Relaxed point defects in TlIn3P4 (P-43m)

Each is one defect in a periodic cell, named by the atoms that it adds and removes. Nearby atoms may have rearranged, and its site needn't be the most stable one. Unless it was free, the lattice is the bulk crystal's, which may come from another functional.

One In vacancy (In23P32Tl8), relaxed in r2SCAN:
63
Lattice="11.8786 0 0 0 11.8786 0 0 0 11.8786" pbc="T T T"
Tl 5.966 0.007 0.044
In 8.927 3.141 0.049
In 2.904 8.84 0.05
Tl 11.857 0.045 0.082
In 2.9 3.011 0.064
Tl 11.38 5.544 0.397
P 7.531 1.559 1.521
P 4.456 4.409 1.533
P 1.396 7.3 1.456
P 7.436 7.473 1.456
P 10.401 10.327 1.524
P 4.406 10.363 1.519
P 1.424 1.591 1.771
In 8.927 5.892 2.8
In 9.034 0.053 2.946
In 2.9 5.877 2.93
P 0.075 2.923 3.018
In 5.968 2.949 2.993
In 0.057 8.844 2.962
In 5.943 8.907 2.986
In 2.991 11.848 3.062
P 10.678 1.585 4.356
P 1.424 4.17 4.351
P 7.531 4.42 4.382
P 4.423 7.368 4.418
P 10.375 7.366 4.36
P 7.521 10.402 4.405
P 4.498 1.467 4.475
P 1.539 10.296 4.471
In 9.034 2.996 5.889
Tl 5.966 5.898 5.934
Tl 11.857 5.859 5.896
In 8.938 8.882 5.906
In 2.991 2.879 5.972
In 3.008 8.836 5.975
Tl 0.095 11.828 5.992
Tl 6.012 11.839 5.981
P 7.521 1.536 7.418
P 1.492 7.383 7.437
P 7.448 7.448 7.419
P 1.539 1.471 7.524
P 4.406 4.423 7.457
P 10.401 4.418 7.493
P 4.448 10.358 7.462
P 10.383 10.367 7.453
In 8.938 0.035 8.938
In 5.943 2.955 8.913
In 8.94 6.003 8.913
In 5.949 8.897 8.923
In 11.877 8.873 8.947
In 0.057 2.979 8.976
In 2.904 5.892 8.98
In 3.008 11.845 8.984
P 7.436 4.485 10.347
P 10.425 7.395 10.425
P 4.397 7.45 10.37
P 1.492 10.383 10.437
P 7.448 10.401 10.372
P 4.423 1.523 10.452
P 10.375 1.581 10.455
P 1.396 4.485 10.52
In 8.94 8.907 11.817
Tl 5.902 5.951 11.869
